Relaxed structures: amorphous Co67Fe20B13

A learned potential made each cell by melting and quenching, and DFT then relaxed it at 0 K.

A cell of the glass, with its volume free (13 B, 67 Co and 20 Fe atoms), relaxed in r2SCAN:
100
Lattice="10.1325 0 0 0 10.1325 0 0 0 10.1325" pbc="T T T"
Co 3.296 9.084 0.113
Co 10.081 7.209 0.157
Fe 5.937 8.564 0.317
Fe 2.847 4.944 0.351
Fe 7.653 4.183 0.59
B 8.3 6.239 0.607
Co 9.652 2.66 0.673
Co 5.082 4.649 0.784
Co 0.023 4.985 0.776
Fe 9.499 0.38 0.866
Co 2.192 7.113 1.054
B 3.548 2.006 1.209
Fe 7.012 0.319 1.28
Co 1.879 0.549 1.34
Co 1.707 2.968 1.35
Co 6.339 6.504 1.324
Co 5.636 2.404 1.399
Co 4.5 0.215 1.733
Co 8.261 7.992 1.736
Co 0.541 8.72 1.775
Co 4.371 7.912 2.067
B 2.7 9.046 2.119
Co 7.901 2.437 2.343
Co 1.782 5.095 2.441
Co 3.695 3.565 2.656
Co 8.037 5.393 2.655
Fe 3.965 5.801 2.689
Fe 10.095 6.499 2.767
Co 9.87 3.847 2.926
Co 0.302 1.578 2.997
Co 6.059 4.109 3.039
Co 6.319 8.916 2.958
Co 8.715 9.945 3.029
Co 3.063 1.461 3.287
B 1.703 3.154 3.515
Fe 2.105 7.477 3.545
Co 6.04 1.029 3.616
Fe 5.985 6.652 3.617
B 10.125 8.402 3.62
Co 1.489 9.787 3.593
Co 3.945 9.409 3.94
B 4.708 2.749 4.148
B 8.05 3.774 4.113
Fe 8.281 7.593 4.258
Fe 8.385 1.705 4.569
Fe 1.787 5.113 4.736
B 7.615 9.708 4.654
Co 9.423 5.287 4.77
Co 3.992 7.155 4.891
Co 7.109 5.307 5.034
Co 4.582 4.799 5.099
Co 2.955 3.118 5.221
Co 0.3 3.157 5.153
Fe 9.83 9.741 5.188
Co 6.374 2.933 5.271
Co 6.302 8.3 5.336
Fe 1.662 1.175 5.383
Co 0.286 7.291 5.367
Fe 4.358 1.104 5.477
Co 2.159 8.967 5.788
B 5.667 6.442 5.913
Co 6.607 0.463 6.096
Co 4.397 9.042 6.333
Co 8.425 3.865 6.441
Co 2.274 6.662 6.419
Co 9.392 1.519 6.608
Co 8.318 6.558 6.679
Co 8.365 8.979 6.78
Co 0.443 5.066 6.949
Fe 6.044 4.706 7.131
Co 4.487 2.743 7.201
Co 1.531 2.597 7.259
Co 2.898 4.545 7.362
Co 0.827 10.063 7.411
B 5.144 0.696 7.496
Co 7.088 2.183 7.537
Co 4.37 6.481 7.492
Fe 6.42 7.678 7.642
Co 0.129 7.724 7.706
Co 3.099 0.659 7.871
Co 2.564 8.284 8.084
Co 9.337 2.99 8.455
B 7.591 4.023 8.469
Co 4.746 8.961 8.509
Co 6.862 10.027 8.54
Co 9.067 0.489 8.698
B 4.449 4.868 8.809
Fe 9.103 5.55 8.766
Co 1.66 6.286 8.887
Fe 5.789 3.334 9.2
Co 1.139 3.957 9.166
Co 6.671 5.861 9.164
Co 1.117 1.532 9.321
Fe 8.268 8.224 9.318
Co 3.363 2.915 9.376
Co 5.053 1.003 9.578
Co 0.984 9.203 9.589
B 3.031 0.992 9.935
Co 7.566 1.916 9.893
Co 4.284 6.838 9.857

A cell of the glass, with its volume free (13 B, 67 Co and 20 Fe atoms), relaxed in r2SCAN:
100
Lattice="10.1302 0 0 0 10.1302 0 0 0 10.1302" pbc="T T T"
Fe 5.26 4.925 0.054
Fe 2.768 6.091 0.206
B 4.357 0.426 0.337
Co 8.648 1.112 0.416
Co 8.269 5.299 0.447
Co 6.206 1.019 0.799
Co 6.921 3.329 0.859
Co 4.88 7.125 0.928
Co 7.252 8.936 0.89
B 2.142 2.216 1.032
Co 0.24 6.23 1.076
Fe 9.458 3.508 1.237
Co 1.222 8.304 1.199
Fe 4.236 2.533 1.332
Co 1.563 4.05 1.646
B 3.117 7.841 1.575
Co 2.684 0.347 1.718
Co 0.448 1.533 1.922
Co 8.468 7.202 1.88
Fe 4.759 9.236 1.895
Co 4.038 4.829 1.97
Co 6.414 5.673 2.026
Co 9.195 9.591 2.101
Co 8.078 2.066 2.548
B 7.94 4.378 2.471
Co 2.105 6.2 2.575
Co 6.485 7.879 2.95
Fe 6.903 0.087 3.024
Co 2.621 2.512 3.139
Co 4.731 1.087 3.22
Fe 5.91 3.506 3.168
Co 9.863 5.169 3.166
Co 0.384 7.627 3.296
Co 2.527 8.698 3.331
Fe 4.226 7.098 3.351
Fe 0.68 0.033 3.686
B 1.633 4.472 3.78
Fe 0.265 2.709 3.944
B 5.523 5.594 3.88
B 5.135 9.117 4.028
Fe 7.709 5.861 4.135
Co 8.595 8.368 4.111
Co 3.645 4.752 4.214
Co 8.24 3.541 4.411
Co 8.76 0.831 4.556
Co 2.714 0.723 4.727
B 9.734 6.558 4.838
Co 6.677 1.885 4.867
Co 4.371 2.615 4.902
Co 1.914 6.439 4.944
Co 5.894 7.224 5.152
Co 3.672 8.522 5.339
Co 6.877 9.32 5.287
Co 2.068 3.274 5.433
Co 0.17 4.684 5.541
Co 1.31 8.788 5.507
Co 5.923 4.58 5.585
Fe 4.882 0.47 5.773
Co 0.782 1.071 6.121
B 3.808 4.092 6.144
Fe 4.052 6.241 6.113
Co 8.212 7.2 6.138
Co 9.168 9.433 6.284
Co 8.817 2.393 6.432
Co 8.169 4.726 6.599
Co 0.368 6.869 6.73
Co 7.109 0.631 7.036
Co 5.77 2.634 6.961
Co 5.17 8.584 7.144
Co 2.937 10.068 7.177
Co 3.243 2.286 7.255
Co 2.601 7.699 7.306
Co 2.154 5.107 7.396
Fe 6.325 6.421 7.402
Co 0.816 3.087 7.51
B 10.108 4.988 7.565
B 9.332 8.048 7.849
Co 0.836 9.264 7.904
Fe 4.451 4.584 7.961
B 1.35 1.151 8.126
Co 7.428 8.603 8.062
Fe 5.054 0.612 8.33
Fe 9.283 0.842 8.254
Co 6.785 4.397 8.504
Co 8.737 6.214 8.465
Co 4.319 6.843 8.672
Co 7.226 2.088 8.846
Co 8.943 3.606 8.8
Fe 0.926 7.148 9.041
B 7.248 0.085 9.292
Co 5.025 2.69 9.304
Fe 2.897 1.301 9.46
Co 0.695 4.807 9.497
Co 2.831 3.736 9.603
Co 5.466 8.915 9.607
Fe 3.06 8.894 9.666
Co 0.695 2.396 9.753
Co 6.804 6.896 9.766
Co 9.248 8.509 9.874
Co 0.812 0.074 10.117

A cell of the glass, with its volume free (13 B, 67 Co and 20 Fe atoms), relaxed in r2SCAN:
100
Lattice="10.151 0 0 0 10.151 0 0 0 10.151" pbc="T T T"
Co 7.448 5.731 0.292
Co 1.186 5.531 0.645
Co 3.119 9.148 0.596
Co 3.407 1.433 0.663
Co 9.475 9.382 0.795
Co 5.211 7.218 0.911
Fe 7.434 0.795 0.988
Co 9.755 1.822 0.956
Co 7.255 8.231 0.991
Co 5.42 9.688 1.008
Fe 3.253 4.079 1.222
Co 7.549 3.224 1.293
B 1.663 2.007 1.453
Co 5.509 4.783 1.578
Co 9.299 7.173 1.587
Co 5.362 2.201 1.726
Co 1.485 7.855 1.729
Co 0.994 3.718 2.044
Fe 9.078 4.892 1.994
Co 1.606 0.136 2.139
Fe 3.36 6.411 2.345
Fe 4.039 0.297 2.722
Co 7.144 6.17 2.66
Fe 8.971 0.52 2.917
B 7.206 1.923 2.875
B 4.504 3.727 3.042
Co 3.009 2.406 3.063
Fe 5.477 7.93 3.147
Co 6.585 0.046 3.212
Co 8.935 2.92 3.202
Co 0.618 6.068 3.159
Co 8.042 8.304 3.253
Co 6.599 3.797 3.447
Co 0.253 8.798 3.478
Co 0.703 1.776 3.571
Fe 2.828 8.495 3.622
B 0.381 4.104 3.887
Co 2.523 4.811 3.943
Co 5.101 5.571 3.854
Co 5.353 1.838 4.181
Co 8.516 4.969 4.482
Co 2.279 0.465 4.693
Co 4.667 9.478 4.717
Co 1.684 7.019 4.939
B 6.778 8.806 4.867
Co 6.851 6.82 5.05
Fe 9.324 7.239 4.964
Fe 7.722 2.272 5.106
Co 4.304 3.699 5.142
Co 8.657 9.859 5.13
B 9.754 3.219 5.18
Fe 1.932 2.885 5.31
Co 4.09 6.95 5.354
Co 0.311 5.097 5.734
Co 6.399 0.403 5.815
Co 6.538 4.497 5.755
Fe 0.893 9.146 5.841
Co 10.029 1.364 5.949
Co 4.02 1.314 6.04
Co 2.522 5.292 6.5
Co 3.423 9.236 6.605
B 2.324 7.491 6.739
Co 5.728 8.372 6.685
B 5.989 6.296 6.846
Co 8.094 8.366 6.864
Co 8.665 3.452 7.004
Fe 8.301 5.941 6.956
Co 5.942 2.468 7.109
Co 0.286 7.332 7.167
Fe 1.7 0.961 7.31
Co 4.737 4.671 7.251
B 5.207 0.165 7.418
Fe 8.017 0.9 7.369
Co 3.217 2.95 7.387
Co 0.943 3.455 7.354
Fe 4.046 6.879 7.782
Co 6.858 4.597 8.226
Co 9.838 9.535 8.193
B 1.971 6.656 8.267
Co 0.296 5.399 8.421
Co 2.161 8.778 8.414
Co 9.934 1.897 8.513
Co 3.545 0.782 8.607
Co 6.441 7.102 8.684
Co 2.744 4.831 8.865
Fe 4.769 8.833 8.972
Co 8.653 7.458 9.106
Co 7.322 9.455 9.06
Co 7.613 2.429 9.183
Co 5.739 1.064 9.312
Fe 4.574 3.1 9.334
B 8.866 0.63 9.571
Co 4.987 5.433 9.576
Fe 1.592 2.963 9.674
Fe 0.685 7.651 9.723
Co 1.281 0.388 9.848
Co 9.375 3.91 9.869
B 6.402 3.977 10.066
B 9.456 5.907 10.143
Co 3.057 6.893 10.062

A cell of the glass, with its volume free (13 B, 67 Co and 20 Fe atoms), relaxed in r2SCAN:
100
Lattice="10.1347 0 0 0 10.1347 0 0 0 10.1347" pbc="T T T"
Co 6.059 3.01 0.136
Co 4.65 6.156 0.124
B 9.775 0.153 0.64
Co 2.86 7.647 0.728
Co 3.268 10.124 0.757
Co 7.918 1.152 0.929
Co 0.188 4.35 0.894
Co 0.71 6.813 0.884
Fe 5.466 0.75 1.007
Co 8.712 8.489 0.989
Co 4.316 4.044 1.351
Co 8.573 6.094 1.372
Co 6.386 5.191 1.543
Fe 2.134 2.893 1.625
Co 1.087 9.232 1.642
Co -0.001 1.847 1.707
Co 8.18 3.51 1.653
Co 5.149 8.394 1.771
Co 2.063 5.061 2.461
B 0.072 5.655 2.518
Co 4.203 6.277 2.459
Co 3.995 1.736 2.599
Co 6.891 9.761 2.55
Fe 6.272 2.631 2.651
Co 6.914 7.276 2.813
Fe 9.249 9.982 2.805
B 8.328 1.831 2.899
Co 3.241 9.192 2.86
Co 1.871 7.297 3.094
Co 1.838 1.108 3.197
Co 10.027 3.616 3.18
Fe 9.614 7.572 3.202
Co 4.043 3.893 3.547
Co 8.208 5.228 3.539
Co 5.07 0.141 3.852
B 7.961 8.687 3.913
Fe 5.849 5.329 4.106
Co 1.109 9.316 4.201
Co 9.868 1.537 4.254
Co 4.613 7.693 4.329
Co 1.931 3.382 4.379
Co 0.43 5.456 4.462
Co 3.085 5.868 4.601
Fe 7.41 0.74 4.678
Co 8.048 3.071 4.676
Co 5.636 2.6 4.886
Co 3.481 1.787 5.105
Fe 8.135 6.929 5.26
Co 6.476 8.688 5.315
Co 9.215 9.339 5.348
Fe 3.267 9.505 5.337
Co 1.045 7.342 5.466
B 8.617 4.829 5.593
Fe 1.229 1.02 5.848
Fe 0.099 3.449 5.843
Fe 4.098 4.202 5.976
Co 6.587 4.334 6.152
Co 5.326 0.745 6.276
Co 5.512 6.462 6.293
B 2.186 2.862 6.392
Co 8.983 1.354 6.547
B 7.05 2.187 6.482
Fe 1.908 5.039 6.534
Co 3.181 7.264 6.556
Co 9.918 5.827 6.807
Co 1.413 9.059 6.843
Fe 4.803 8.805 7.21
Co 7.256 10.068 7.242
Fe 9.379 8.132 7.263
Fe 3.037 1.092 7.501
Co 8.51 3.516 7.466
Co 7.814 5.812 7.516
Fe 5.179 2.817 7.689
Co 6.986 7.873 7.783
Co 0.672 2.269 7.891
Co 3.837 5.492 8.003
B 0.997 0.305 8.112
Co 2.693 3.459 8.216
Fe 1.533 6.909 8.37
B 5.273 6.935 8.366
Fe 0.379 4.617 8.649
Co 7.211 1.827 8.651
Fe 6.068 4.912 8.668
Co 9.175 0.382 8.82
Co 4.959 0.616 8.81
B 3.568 7.307 8.817
Co 2.772 9.201 8.771
B 8.488 8.549 9.106
Co 9.26 6.681 9.245
B 4.293 4.124 9.424
Co 0.496 8.762 9.443
Co 9.303 2.578 9.685
Co 8.101 4.604 9.718
Co 4.954 8.561 9.655
Co 6.962 9.629 9.723
B 1.337 3.046 9.772
Co 1.349 1.01 9.933
Co 3.618 2.239 9.979
Co 6.906 6.996 10.046
Co 2.407 4.992 10.102
